Relaxed surfaces of NaMgAlB26C6N20 (P312)

Miller indices refer to the conventional cell with roughly a = 5.0 Å, c = 24.2 Å. A slab's termination, or an adsorbate's site, needn't be the most stable one. Unless it was free, the lattice is the bulk crystal's, which may come from another functional.

A (0001) slab (1 Al, 26 B, 6 C, 1 Mg, 20 N and 1 Na atoms), relaxed in r2SCAN with the first 23 atoms held:
55
Lattice="4.9589 0 0 -2.4795 4.2946 0 0 0 35.6251" pbc="T T F"
B 1.24 0.715 14.301
B 3.719 0.717 14.301
N 0.001 1.432 14.301
N 2.479 1.432 14.299
B 0 2.863 14.301
B 2.479 2.863 14.301
N -1.24 3.578 14.301
N 1.239 3.58 14.301
B 3.298 0.009 17.716
B 0.839 1.434 17.716
B 3.302 2.851 17.716
C 1.68 0.016 17.84
C 4.105 1.447 17.84
C 1.653 2.831 17.84
Na 0 0 19.535
Al 2.479 1.432 19.535
Mg 0 2.863 19.535
C 3.278 0.016 21.229
C 0.854 1.447 21.229
C 3.306 2.831 21.229
B 1.661 0.009 21.354
B 4.12 1.434 21.354
B 1.657 2.851 21.354
B 1.24 0.716 7.41
B 3.719 0.716 7.41
N 0 1.432 7.408
N 2.479 1.432 7.408
B 0 2.863 7.41
B 2.479 2.863 7.41
N -1.24 3.579 7.408
N 1.24 3.579 7.408
N 1.24 0.716 10.854
N 3.719 0.716 10.854
B 0 1.432 10.854
B 2.479 1.432 10.854
N 0 2.863 10.854
N 2.479 2.863 10.854
B -1.24 3.579 10.854
B 1.24 3.579 10.854
B 1.24 0.717 24.77
B 3.719 0.715 24.77
N -0.001 1.432 24.77
N 2.479 1.432 24.771
B 0 2.863 24.769
B 2.48 2.863 24.77
N -1.239 3.58 24.77
N 1.24 3.578 24.77
N 1.24 0.716 28.217
N 3.719 0.716 28.217
B 0 1.432 28.216
B 2.479 1.432 28.216
N 0 2.863 28.217
N 2.479 2.863 28.217
B -1.24 3.579 28.216
B 1.24 3.579 28.216
